Relaxed structures from a DFT study of an O vacancy holding one H in amorphous In-Si oxide (In:Si = 5:1)

They can include metastable forms and reference structures, such as a clean host or a free molecule. Learned potentials proposed many of the starting structures, and made any amorphous part.

A periodic cell (HIn50O94Si10, charge +1), relaxed in HSE06:
155
Lattice="12.7055 0 0 0 12.7055 0 0 0 12.7055" pbc="T T T"
O 1.355 6.648 0.145
O 6.638 2.442 0.229
In 8.567 3.154 0.298
O 3.32 4.097 0.273
O 7.911 7.648 0.308
In 4.458 9.056 0.282
O 4.732 12.617 0.325
O 0 9.374 0.387
O 4.763 6.908 0.467
In 5.363 4.024 0.62
O 0.259 3.619 0.786
O 10.579 5.631 0.77
In 12.044 7.15 0.836
Si 11.754 0.178 0.933
O 2.982 10.28 1.33
In 1.829 4.836 1.455
O 7.029 4.996 1.532
O 0.254 11.969 1.545
In 2.792 12.499 1.452
O 7.89 0.257 1.684
In 5.969 1.054 1.713
In 6.638 7.025 1.843
O 10.268 10.365 1.802
O 9.526 3.222 2.104
O 11.108 0.892 2.252
O 0.268 5.868 2.34
O 5.243 8.716 2.253
In 11.307 4.375 2.36
In 12.322 10.138 2.351
O 5.258 2.942 2.504
O 1.896 1.372 2.581
O 11.496 8.199 2.689
O 4.34 0.305 2.905
In 9.125 1.369 3.006
O 2.841 4.37 3.245
In 3.265 9.269 3.162
O 7.858 8.027 3.314
In 9.521 9.242 3.327
In 3.493 2.388 3.467
In 6.921 4.198 3.494
O 1.256 9.751 3.523
In 0.098 1.332 3.638
O 5.597 5.882 3.879
O 12.285 3.268 3.962
In 12.612 7.019 4.028
In 6.33 9.266 4.007
O 7.547 2.348 4.051
O 10.927 5.767 4.069
O 7.841 10.609 4.267
O 4.561 10.292 4.448
H 12.463 12.485 4.452
O 9.195 0.062 4.635
O 8.398 5.466 4.618
In 3.39 5.788 4.615
O 3.285 7.842 4.668
O 10.649 10.057 4.933
In 4.376 12.327 4.959
O 6.469 0.048 5.128
Si 7.874 11.955 5.139
O 1.216 5.901 5.24
Si 9.877 5.564 5.278
O 4.257 1.814 5.366
O 2.418 11.914 5.423
In 1.031 10.28 5.485
In 6.77 6.365 5.58
O 12.649 8.394 5.598
O 6.044 8.302 5.842
In 6.414 2.101 5.878
In 10.779 11.936 5.915
In 0.045 4.145 5.981
O 6.501 4.196 6.023
O 10.399 4.216 6.03
O 1.407 2.523 6.277
O 9.94 6.832 6.332
In 4.199 9.116 6.31
O 11.182 1.13 6.463
O 3.634 4.928 6.521
In 10.87 8.808 6.728
O 8.215 11.683 6.737
In 0.995 7.241 7.027
O 2.268 9.385 7.001
O 0.345 11.699 6.951
O 4.531 11.268 7.066
O 8.178 1.585 7.186
In 3.298 2.626 7.181
In 10.034 2.658 7.327
In 2.53 11.666 7.544
In 0.265 1.249 7.621
O 0.024 5.54 7.611
O 7.284 6.504 7.591
O 10.654 10.753 7.626
O 5.317 2.471 7.842
Si 8.076 0.129 7.931
O 12.01 3.068 8.035
In 6.449 4.337 8.092
Si 3.535 5.486 8.057
O 2.716 6.888 8.162
O 12.571 8.693 8.2
O 2.364 0.903 8.399
O 6.556 0.015 8.492
O 8.647 4.482 8.532
In 9.216 6.507 8.48
O 4.617 8.952 8.494
O 9.853 8.463 8.56
O 5.023 5.779 8.653
O 2.967 4.144 8.808
In 5.582 10.873 8.812
In 6.239 7.644 8.924
In 12.442 10.934 8.852
O 9.095 12.463 9.114
O 7.194 9.662 9.348
In 9.3 10.373 9.306
O 9.676 2.449 9.428
In 12.281 4.583 9.426
In 2.654 8.819 9.362
O 1.817 10.812 9.424
O 12.321 0.3 9.464
In 5.855 1.475 9.82
O 7.061 3.119 9.845
O 10.831 6.047 9.842
Si 8.617 3.565 9.898
In 11.617 8.002 9.932
O 8.131 7.144 10.28
O 1.028 7.751 10.438
O 11.267 10.117 10.37
O 4.527 11.859 10.394
In 2.533 0.585 10.516
In 10.905 1.246 10.611
O 4.1 1.976 10.649
O 1.168 5.073 10.738
In 3.119 3.82 10.903
O 5.553 7.717 10.918
O 11.852 3.166 11.018
O 3.271 6.428 10.979
O 6.744 0.01 11.339
O 8.871 4.336 11.311
Si 1.662 6.514 11.274
O 1.616 2.37 11.383
O 5.329 4.958 11.41
In 7.396 8.871 11.435
O 3.117 9.181 11.418
Si 4.79 6.454 11.603
O 8.782 10.476 11.564
Si 5.429 11.871 11.774
In 9.304 6.363 11.929
O 10.792 7.899 11.945
O 9.346 1.526 11.95
Si 0.23 2.726 12.147
In 1.61 10.257 12.229
O 5.893 10.346 12.2
O 2.047 12.24 12.19
In 10.666 9.966 12.431
In 8.531 12.423 12.453
O 12.332 1.267 12.586
O 10.754 12.095 12.619

A periodic cell (HIn50O94Si10, net moment 1 μB), relaxed in r2SCAN:
155
Lattice="12.7055 0 0 0 12.7055 0 0 0 12.7055" pbc="T T T"
O 6.619 2.373 0.233
O 1.402 6.661 0.171
O 3.313 4.071 0.326
O 7.882 7.653 0.335
In 4.4 8.999 0.293
In 8.509 3.23 0.356
O 0.004 9.395 0.394
O 4.81 12.565 0.36
O 4.758 6.796 0.493
In 5.364 3.983 0.641
O 10.566 5.708 0.791
In 12.083 7.24 0.815
Si 11.751 0.124 0.89
O 0.351 3.469 0.883
O 2.939 10.238 1.353
In 2.91 12.397 1.445
In 1.848 4.924 1.475
O 7.135 4.925 1.457
O 0.245 11.959 1.542
O 7.944 0.25 1.748
In 6.013 1.019 1.778
O 10.275 10.471 1.824
In 6.598 6.967 1.867
O 11.117 0.98 2.139
O 9.471 3.307 2.199
O 5.217 8.672 2.235
O 2.114 1.471 2.282
O 0.252 5.948 2.355
In 12.362 10.164 2.405
In 11.057 4.715 2.533
In 0.208 2.106 2.643
O 5.35 2.968 2.562
O 11.425 8.241 2.653
O 4.407 0.299 2.974
In 9.183 1.387 3.055
In 3.23 9.2 3.154
O 2.791 4.311 3.29
O 7.826 7.989 3.336
In 9.481 9.233 3.284
In 3.594 2.356 3.478
In 7.029 4.181 3.491
O 1.177 9.339 3.601
O 5.693 5.88 3.772
O 12.181 3.516 3.894
In 0.032 7.241 4.01
In 6.293 9.265 3.995
O 7.61 2.334 4.117
O 10.951 6.011 4.222
O 7.759 10.671 4.168
H 12.144 11.851 4.333
O 4.502 10.262 4.401
O 9.217 0.047 4.658
O 8.459 5.449 4.657
In 3.349 5.739 4.667
O 3.372 7.779 4.69
O 2.258 11.868 4.762
O 6.471 0.076 5.147
In 0.757 0.578 5.071
O 10.315 9.901 5.063
Si 7.863 11.953 5.128
In 4.34 12.258 5.084
O 1.204 5.937 5.249
O 4.199 1.758 5.433
Si 9.904 5.599 5.382
In 6.788 6.387 5.548
In 1.178 10.22 5.63
O 12.575 8.454 5.687
In 6.409 2.093 5.904
O 6.076 8.312 5.863
In 10.796 11.843 5.872
In 0.042 4.173 5.981
O 6.464 4.212 5.984
O 10.457 4.195 6.016
O 1.362 2.387 6.193
In 4.203 9.126 6.338
O 11.344 1.097 6.425
O 9.897 6.786 6.497
O 3.58 4.849 6.558
O 8.213 11.657 6.732
In 10.79 8.788 6.788
O 0.367 11.802 6.809
O 4.544 11.178 6.904
In 0.99 7.25 7.066
O 2.243 9.133 7.051
O 8.226 1.573 7.186
In 3.303 2.531 7.287
In 10.097 2.599 7.313
O 0.011 5.534 7.639
O 7.256 6.466 7.604
O 10.695 10.785 7.668
Si 8.07 0.11 7.92
In 0.309 1.241 7.925
O 5.367 2.475 7.865
O 12.049 3.076 8.059
In 6.478 4.349 8.084
Si 3.512 5.433 8.098
O 12.543 8.7 8.243
O 2.674 6.802 8.259
O 6.536 0.025 8.454
O 2.316 1.079 8.512
O 8.697 4.45 8.52
In 9.185 6.5 8.549
O 4.587 8.938 8.515
O 9.801 8.477 8.635
O 5.006 5.74 8.674
In 5.479 10.905 8.708
O 2.943 4.087 8.847
In 12.504 10.913 8.813
In 6.207 7.65 8.924
O 9.071 12.483 9.136
In 2.606 8.836 9.329
O 9.735 2.434 9.444
O 7.139 9.692 9.359
In 9.289 10.399 9.353
In 12.27 4.592 9.48
O 12.264 0.23 9.586
O 1.587 10.636 9.845
In 5.911 1.465 9.857
O 7.107 3.114 9.862
Si 8.663 3.551 9.905
O 10.813 6.047 9.909
In 11.6 8.028 9.972
O 8.071 7.119 10.299
O 0.996 7.676 10.447
O 11.237 10.142 10.391
O 4.509 11.822 10.408
In 2.612 0.506 10.492
In 10.849 1.196 10.707
O 4.173 1.945 10.733
O 1.126 5.018 10.839
In 3.164 3.779 10.933
O 5.528 7.667 10.939
O 3.274 6.295 10.995
O 11.852 3.145 11.085
O 8.911 4.338 11.318
Si 1.672 6.476 11.288
O 6.759 12.657 11.311
O 1.654 2.344 11.357
O 5.356 4.889 11.41
In 7.348 8.879 11.442
O 3.093 9.029 11.443
Si 4.798 6.385 11.614
O 8.749 10.479 11.616
Si 5.441 11.82 11.77
In 9.264 6.38 11.943
O 9.299 1.571 12.026
O 10.754 7.912 11.963
In 1.535 10.267 11.988
Si 0.29 2.678 12.134
O 5.867 10.296 12.215
O 2.113 12.23 12.212
In 10.654 9.976 12.455
O 10.744 12.126 12.531
In 8.501 12.432 12.498
O 12.418 1.214 12.593

A periodic cell (HIn50O94Si10, net moment 1 μB), relaxed in HSE06:
155
Lattice="12.7055 0 0 0 12.7055 0 0 0 12.7055" pbc="T T T"
O 6.606 2.368 0.203
O 1.378 6.644 0.166
In 8.492 3.223 0.334
O 3.323 4.109 0.336
O 7.879 7.656 0.32
In 4.403 9.011 0.31
O 4.809 12.546 0.345
O 0.018 9.41 0.359
O 4.79 6.831 0.463
In 5.374 3.986 0.621
O 10.579 5.704 0.802
In 12.084 7.229 0.818
Si 11.734 0.128 0.906
O 0.361 3.45 0.907
O 7.178 4.909 1.344
O 2.947 10.239 1.376
In 2.921 12.391 1.44
In 1.841 4.917 1.48
O 0.229 11.981 1.574
O 7.939 0.274 1.728
In 6.003 1.016 1.734
O 10.325 10.471 1.815
In 6.631 6.971 1.858
O 11.105 1.005 2.14
O 9.419 3.323 2.205
O 5.213 8.668 2.241
O 2.134 1.459 2.296
O 0.266 5.955 2.369
In 12.41 10.144 2.357
O 5.374 2.959 2.529
In 11.064 4.696 2.533
O 11.445 8.25 2.634
In 0.226 2.076 2.669
O 4.426 0.293 2.959
In 9.164 1.39 3.054
In 3.235 9.184 3.164
O 2.799 4.304 3.292
O 7.87 8.059 3.275
In 9.498 9.289 3.278
In 7.157 4.188 3.378
In 3.631 2.353 3.461
O 5.907 5.882 3.646
O 1.183 9.369 3.615
O 12.181 3.502 3.883
In 12.677 7.245 4.018
In 6.306 9.244 3.989
O 7.626 2.375 4.138
O 10.929 5.993 4.21
O 7.724 10.694 4.181
O 4.505 10.234 4.408
H 12.138 11.941 4.384
O 9.203 0.057 4.657
O 8.476 5.417 4.717
In 3.139 5.716 4.721
O 3.373 7.72 4.651
O 2.28 11.863 4.811
In 0.791 0.564 5.108
O 10.319 9.92 5.062
Si 7.844 11.976 5.131
In 4.357 12.245 5.073
O 6.464 0.116 5.153
O 1.096 5.928 5.266
O 4.186 1.761 5.426
Si 9.923 5.587 5.406
In 6.762 6.324 5.542
In 1.181 10.217 5.646
O 12.569 8.454 5.691
O 6.039 8.248 5.817
In 6.394 2.135 5.89
In 10.79 11.86 5.876
In 0.015 4.136 6.019
O 6.41 4.235 6.037
O 10.484 4.185 6.043
O 1.342 2.373 6.232
In 4.207 9.113 6.326
O 11.325 1.089 6.481
O 9.952 6.771 6.518
O 3.507 4.833 6.566
O 8.189 11.672 6.728
In 10.779 8.803 6.782
O 0.382 11.794 6.832
O 4.579 11.156 6.886
O 2.249 9.101 7.023
In 0.944 7.25 7.097
O 8.212 1.583 7.193
In 3.298 2.517 7.304
In 10.089 2.584 7.334
O 7.265 6.489 7.604
O 0.068 5.488 7.663
O 10.694 10.79 7.658
Si 8.051 0.118 7.916
O 5.355 2.474 7.869
In 0.294 1.238 7.956
O 12.031 3.063 8.101
In 6.462 4.354 8.111
Si 3.49 5.429 8.102
O 12.515 8.689 8.241
O 2.653 6.796 8.258
O 6.524 0.032 8.467
O 8.678 4.467 8.531
O 4.582 8.942 8.502
O 2.298 1.095 8.55
O 4.994 5.754 8.627
In 9.183 6.513 8.555
O 9.788 8.491 8.616
In 5.478 10.906 8.698
In 12.488 10.911 8.815
O 2.966 4.081 8.869
In 6.205 7.665 8.895
O 9.049 12.47 9.122
In 2.62 8.811 9.335
O 7.129 9.693 9.35
In 9.28 10.401 9.341
O 9.718 2.443 9.457
In 12.276 4.593 9.494
O 12.232 0.222 9.594
O 1.559 10.575 9.83
In 5.917 1.473 9.861
O 7.101 3.126 9.868
Si 8.656 3.568 9.906
O 10.832 6.057 9.881
In 11.588 8.031 9.975
O 8.114 7.136 10.317
O 0.989 7.669 10.446
O 11.215 10.131 10.38
O 4.516 11.82 10.397
In 2.639 0.539 10.522
In 10.858 1.228 10.717
O 4.188 1.957 10.738
O 1.142 5.012 10.835
In 3.172 3.789 10.95
O 5.551 7.645 10.892
O 3.266 6.327 10.997
O 11.877 3.143 11.102
O 8.918 4.346 11.317
Si 1.665 6.474 11.287
O 6.759 12.653 11.315
O 1.675 2.345 11.401
O 5.315 4.889 11.392
In 7.351 8.872 11.427
O 3.112 9.037 11.447
Si 4.795 6.4 11.595
O 8.748 10.477 11.621
Si 5.445 11.807 11.756
O 9.307 1.568 12.032
In 9.262 6.387 11.967
O 10.766 7.909 11.976
In 1.549 10.262 11.956
Si 0.301 2.667 12.159
O 5.863 10.282 12.198
O 2.127 12.215 12.204
In 10.656 9.98 12.443
O 10.738 12.127 12.545
In 8.505 12.434 12.486
O 12.414 1.208 12.602

A periodic cell (HIn50O94Si10, charge -1), relaxed in r2SCAN:
155
Lattice="12.7055 0 0 0 12.7055 0 0 0 12.7055" pbc="T T T"
O 6.58 2.364 0.153
O 1.394 6.636 0.172
In 8.489 3.159 0.31
O 3.302 4.082 0.254
O 4.705 12.572 0.329
O 7.905 7.621 0.369
In 4.381 9.028 0.354
O 0.026 9.399 0.405
O 4.737 6.828 0.508
In 5.338 3.97 0.598
O 0.216 3.665 0.758
O 10.587 5.677 0.788
In 12.09 7.194 0.842
Si 11.758 0.221 0.958
O 2.908 10.274 1.334
O 7.077 4.928 1.434
In 2.737 12.494 1.421
In 1.824 4.807 1.478
O 0.263 12.005 1.527
O 7.903 0.282 1.693
In 5.951 0.998 1.693
In 6.561 6.962 1.869
O 10.254 10.346 1.86
O 9.476 3.259 2.116
O 11.132 0.957 2.272
O 2.002 1.584 2.288
In 11.271 4.425 2.349
O 0.279 5.896 2.35
O 5.133 8.676 2.301
In 12.356 10.173 2.41
O 5.338 2.919 2.499
O 11.557 8.223 2.703
O 4.336 0.275 2.927
In 9.164 1.373 3.024
O 2.902 4.381 3.224
In 3.124 9.361 3.247
O 7.772 7.952 3.339
In 9.501 9.092 3.312
In 3.546 2.384 3.443
In 7 4.173 3.429
In 0.244 1.554 3.6
O 1.29 10.222 3.681
O 5.638 5.859 3.804
O 12.345 3.458 3.914
In 6.246 9.224 4.017
O 7.638 2.369 4.115
O 10.849 5.812 4.057
In 12.599 6.969 4.077
O 7.597 10.722 4.093
H 11.727 11.235 4.438
O 4.488 10.301 4.517
O 9.167 0.005 4.6
O 8.383 5.414 4.598
In 3.388 5.793 4.622
O 3.207 7.853 4.695
In 0.83 11.942 4.823
In 4.51 12.348 4.991
Si 7.828 11.932 5.098
O 6.495 0.138 5.195
O 9.906 9.729 5.21
O 4.347 1.934 5.34
Si 9.852 5.49 5.288
O 1.267 5.872 5.27
In 6.776 6.341 5.581
O 12.509 8.312 5.583
O 2.629 12.379 5.651
In 6.451 2.167 5.908
O 10.399 4.103 5.948
O 5.983 8.245 5.85
In 10.623 11.744 5.885
In 0.074 4.186 6.034
O 6.519 4.237 6.087
O 1.417 2.546 6.286
O 9.881 6.673 6.42
In 4.142 9.072 6.359
O 11.131 0.972 6.493
O 3.703 4.929 6.514
O 8.197 11.646 6.707
In 10.83 8.693 6.753
In 1.02 7.382 6.985
O 0.454 11.823 6.995
O 4.551 11.184 7.096
O 8.168 1.559 7.206
In 3.314 2.539 7.17
In 10.05 2.572 7.293
O 2.306 9.338 7.268
In 0.27 1.216 7.616
O 12.697 5.637 7.627
O 7.274 6.469 7.62
In 2.506 11.522 7.574
O 10.682 10.71 7.666
Si 8.059 0.088 7.919
O 5.329 2.451 7.886
O 12.022 3.073 7.982
Si 3.53 5.45 8.052
In 6.445 4.33 8.159
O 2.687 6.826 8.178
O 12.553 8.704 8.251
O 2.403 0.85 8.406
O 8.656 4.424 8.544
In 9.214 6.449 8.516
O 6.54 12.68 8.486
O 9.841 8.415 8.627
O 4.676 8.883 8.55
O 4.995 5.744 8.72
O 2.94 4.097 8.778
In 5.596 10.815 8.84
In 12.446 10.907 8.825
In 6.262 7.595 8.985
O 9.078 12.431 9.11
In 9.316 10.346 9.343
O 9.709 2.397 9.413
In 12.282 4.595 9.403
In 2.675 8.758 9.366
O 7.227 9.637 9.411
O 12.361 0.295 9.514
O 1.735 10.774 9.638
In 5.843 1.427 9.844
O 7.085 3.056 9.883
Si 8.645 3.5 9.909
O 10.812 6.02 9.923
In 11.611 7.994 9.963
O 8.098 7.09 10.316
O 11.272 10.139 10.416
O 4.509 11.804 10.406
In 2.477 0.581 10.492
O 1.019 7.749 10.492
In 10.91 1.209 10.639
O 4.093 1.95 10.689
O 1.158 5.066 10.748
In 3.116 3.808 10.877
O 11.829 3.182 10.99
O 3.276 6.396 10.982
O 5.554 7.696 10.982
O 8.895 4.302 11.311
Si 1.668 6.5 11.295
O 6.73 12.647 11.341
O 1.59 2.387 11.362
O 5.344 4.929 11.395
O 3.134 9.125 11.428
In 7.383 8.856 11.501
Si 4.79 6.42 11.628
O 8.78 10.463 11.619
Si 5.406 11.812 11.786
O 9.308 1.54 11.937
In 9.308 6.341 11.941
O 10.78 7.911 11.971
In 1.551 10.272 12.013
Si 0.209 2.76 12.125
O 2.008 12.253 12.168
O 5.866 10.299 12.253
In 10.678 9.978 12.483
In 8.523 12.42 12.467
O 12.304 1.303 12.579
O 10.739 12.12 12.665

A periodic cell (HIn50O94Si10, charge -1), relaxed in HSE06:
155
Lattice="12.7055 0 0 0 12.7055 0 0 0 12.7055" pbc="T T T"
O 6.598 2.417 0.179
O 1.368 6.614 0.159
In 8.529 3.1 0.278
O 3.312 4.115 0.255
O 7.925 7.639 0.345
O 0.049 9.43 0.346
O 4.721 12.582 0.332
In 4.361 9.069 0.386
O 4.737 6.894 0.492
In 5.348 4.01 0.606
O 0.22 3.637 0.755
O 10.585 5.676 0.786
In 12.093 7.17 0.832
Si 11.742 0.218 0.956
O 2.934 10.291 1.398
In 2.755 12.484 1.423
In 1.814 4.783 1.48
O 7.005 5.005 1.502
O 0.254 12.024 1.53
O 7.906 0.325 1.667
In 5.953 1.026 1.679
In 6.579 7.031 1.835
O 10.301 10.294 1.846
O 9.483 3.249 2.079
O 11.112 0.963 2.262
O 2.019 1.555 2.307
O 0.265 5.861 2.342
O 5.159 8.68 2.315
In 12.407 10.155 2.346
In 11.258 4.422 2.353
O 5.319 2.927 2.482
O 11.619 8.207 2.679
O 4.362 0.288 2.921
In 9.142 1.395 3.026
O 2.888 4.38 3.225
O 7.79 7.988 3.299
In 9.549 9.059 3.291
In 3.118 9.38 3.293
In 3.549 2.392 3.438
In 6.943 4.207 3.449
In 0.23 1.536 3.573
O 1.268 10.235 3.682
O 12.328 3.434 3.916
O 5.577 5.83 3.914
In 6.264 9.225 4.029
O 7.61 2.404 4.101
O 10.82 5.801 4.054
In 12.588 6.929 4.072
O 7.555 10.762 4.096
O 4.501 10.302 4.534
H 11.731 11.226 4.51
O 9.141 0.031 4.599
O 8.353 5.434 4.624
In 3.392 5.791 4.627
O 3.199 7.855 4.702
In 0.817 11.951 4.835
In 4.506 12.355 4.966
Si 7.804 11.959 5.1
O 6.476 0.164 5.227
O 9.896 9.704 5.184
O 4.333 1.945 5.34
Si 9.832 5.483 5.296
O 1.263 5.853 5.254
In 6.744 6.325 5.63
O 12.496 8.254 5.583
O 2.638 12.331 5.636
O 5.972 8.244 5.843
In 6.442 2.181 5.912
O 10.376 4.094 5.948
In 10.591 11.744 5.873
In 0.092 4.163 6.028
O 6.536 4.226 6.148
O 1.419 2.533 6.337
O 9.893 6.656 6.432
In 4.146 9.081 6.367
O 11.126 0.951 6.505
O 3.68 4.915 6.521
In 10.824 8.685 6.732
O 8.19 11.655 6.697
In 1.012 7.36 6.987
O 0.483 11.83 7.017
O 4.549 11.182 7.121
O 8.166 1.559 7.206
In 3.317 2.538 7.183
In 10.056 2.553 7.277
O 2.322 9.342 7.291
In 0.262 1.204 7.629
O 0.037 5.593 7.614
O 7.277 6.507 7.633
O 10.684 10.696 7.635
In 2.515 11.522 7.571
Si 8.058 0.088 7.913
O 5.32 2.439 7.898
O 12.011 3.058 7.983
Si 3.529 5.444 8.052
In 6.429 4.316 8.197
O 2.688 6.822 8.169
O 12.539 8.682 8.23
O 2.413 0.824 8.44
In 9.209 6.462 8.519
O 6.551 12.676 8.502
O 8.605 4.462 8.58
O 9.842 8.419 8.606
O 4.682 8.887 8.556
O 4.998 5.747 8.702
O 2.965 4.094 8.798
In 5.598 10.815 8.846
In 12.435 10.891 8.8
In 6.264 7.607 8.983
O 9.084 12.416 9.087
In 9.319 10.339 9.321
O 9.704 2.431 9.395
In 12.29 4.589 9.387
In 2.69 8.74 9.37
O 7.229 9.647 9.41
O 12.321 0.277 9.491
O 1.687 10.715 9.669
In 5.849 1.42 9.842
O 7.085 3.044 9.903
Si 8.635 3.515 9.913
O 10.832 6.02 9.883
In 11.611 7.989 9.945
O 8.132 7.112 10.327
O 11.255 10.126 10.388
O 4.532 11.812 10.412
In 2.526 0.608 10.519
O 1.021 7.738 10.475
In 10.91 1.23 10.598
O 4.118 1.971 10.699
O 1.169 5.062 10.731
In 3.119 3.816 10.893
O 11.852 3.171 10.975
O 3.272 6.414 10.984
O 5.572 7.696 10.959
O 8.899 4.299 11.323
Si 1.663 6.495 11.286
O 1.604 2.381 11.378
O 5.339 4.963 11.414
O 3.138 9.133 11.442
O 6.74 12.656 11.362
In 7.385 8.863 11.49
Si 4.784 6.453 11.627
O 8.786 10.456 11.62
Si 5.42 11.816 11.795
O 9.315 1.504 11.893
In 9.315 6.351 11.944
In 1.535 10.294 11.908
O 10.81 7.898 11.962
Si 0.211 2.74 12.122
O 2.05 12.246 12.165
O 5.863 10.299 12.258
In 10.689 9.967 12.461
In 8.536 12.401 12.466
O 12.285 1.288 12.56
O 10.723 12.1 12.689

A periodic cell (HIn50O94Si10, charge +1), relaxed in r2SCAN:
155
Lattice="12.7055 0 0 0 12.7055 0 0 0 12.7055" pbc="T T T"
O 1.344 6.657 0.181
In 4.425 9.08 0.25
O 6.691 2.436 0.329
O 3.306 4.089 0.298
O 4.898 0.002 0.361
In 8.598 3.234 0.357
O 7.834 7.677 0.356
O 4.687 6.889 0.526
O 12.621 9.284 0.497
In 5.382 4.021 0.643
Si 11.793 0.065 0.839
O 10.477 5.678 0.822
O 0.381 3.405 0.9
In 11.993 7.203 0.856
O 0.277 11.786 1.343
O 3.002 10.333 1.398
In 3.05 12.525 1.395
In 1.826 4.92 1.458
O 7.101 4.973 1.575
O 7.997 0.207 1.695
In 6.566 6.988 1.907
O 10.185 10.415 1.857
In 6.158 1.175 1.969
O 11.265 0.826 2.206
O 9.613 3.2 2.161
O 5.248 8.746 2.22
O 0.198 5.899 2.346
O 2.039 1.357 2.459
In 12.249 10.155 2.494
O 5.21 3.088 2.566
In 11.055 4.687 2.568
In 0.197 2.083 2.724
O 11.341 8.205 2.735
O 4.447 0.372 2.958
In 9.243 1.314 2.987
In 3.267 9.144 3.143
O 2.72 4.357 3.308
O 1.217 9.144 3.446
In 9.46 9.212 3.378
In 3.51 2.408 3.52
O 7.762 7.964 3.501
In 6.896 4.186 3.609
O 7.417 2.164 3.797
O 12.162 3.46 3.949
O 5.644 5.97 3.877
In 0.053 7.21 4
In 6.269 9.41 3.965
O 7.809 10.707 4.106
H 12.332 11.23 4.159
O 10.991 5.972 4.263
O 4.459 10.31 4.407
O 9.238 0.076 4.647
O 8.471 5.443 4.627
In 3.417 5.758 4.67
O 3.458 7.794 4.728
In 4.336 12.318 4.973
Si 7.905 11.956 5.112
O 6.468 0.005 5.162
O 10.261 9.969 5.156
O 1.255 6.001 5.277
In 0.94 10.301 5.316
O 2.331 11.901 5.289
O 4.218 1.777 5.407
Si 9.897 5.613 5.392
In 6.965 6.704 5.406
O 12.522 8.471 5.658
O 6.544 4.074 5.837
In 6.396 2.017 5.866
O 6.134 8.552 5.896
In 0.062 4.248 6.021
In 10.764 11.88 5.984
O 10.441 4.241 6.072
O 1.407 2.632 6.276
In 4.174 9.118 6.321
O 11.168 1.115 6.446
O 9.815 6.849 6.462
O 3.687 4.925 6.576
O 8.258 11.678 6.716
In 10.789 8.812 6.836
O 2.192 9.402 6.89
O 0.284 11.732 6.933
O 4.476 11.289 7.025
In 0.987 7.35 7.056
O 8.186 1.588 7.162
In 3.283 2.653 7.212
In 10.042 2.654 7.336
In 2.443 11.647 7.437
O 7.195 6.509 7.495
In 0.268 1.27 7.565
O 12.702 5.63 7.661
O 5.326 2.521 7.814
O 10.638 10.778 7.754
Si 8.075 0.128 7.907
In 6.438 4.4 7.922
O 12.009 3.083 8.07
Si 3.524 5.515 8.105
O 2.718 6.926 8.188
O 2.369 0.908 8.319
O 12.566 8.748 8.28
O 6.528 0.022 8.402
O 8.593 4.502 8.503
In 9.134 6.524 8.535
O 4.545 8.984 8.523
O 5.013 5.776 8.724
O 9.807 8.473 8.69
O 2.92 4.176 8.84
In 5.54 10.896 8.79
In 6.174 7.643 8.933
In 12.441 10.966 8.901
O 9.06 12.516 9.139
O 9.652 2.505 9.44
O 7.147 9.67 9.354
In 9.281 10.413 9.394
O 1.853 10.893 9.382
O 12.342 0.348 9.476
In 12.25 4.605 9.465
In 2.6 8.863 9.453
In 5.854 1.495 9.757
O 7.009 3.161 9.837
Si 8.554 3.601 9.893
O 10.767 6.045 9.899
In 11.587 8.014 9.986
O 7.975 7.115 10.28
In 2.541 0.514 10.435
O 4.53 11.898 10.401
O 0.989 7.708 10.455
O 11.298 10.139 10.466
In 10.88 1.276 10.592
O 4.094 1.962 10.608
O 1.125 5.04 10.822
In 3.131 3.8 10.917
O 3.244 6.408 10.999
O 5.451 7.776 10.978
O 11.839 3.189 11.112
O 6.786 0.023 11.243
O 1.624 2.338 11.314
O 8.824 4.372 11.312
Si 1.636 6.495 11.304
O 5.349 4.983 11.455
In 7.326 8.899 11.451
O 2.958 9.22 11.514
O 8.742 10.48 11.572
Si 4.754 6.459 11.653
Si 5.468 11.932 11.768
In 9.2 6.382 11.946
O 9.381 1.592 11.999
O 10.691 7.894 11.964
Si 0.275 2.661 12.133
O 5.873 10.387 12.196
O 2.165 12.257 12.195
In 8.514 12.479 12.431
O 12.405 1.182 12.547
In 10.598 9.946 12.507
In 1.499 10.341 12.46
O 10.71 12.082 12.563
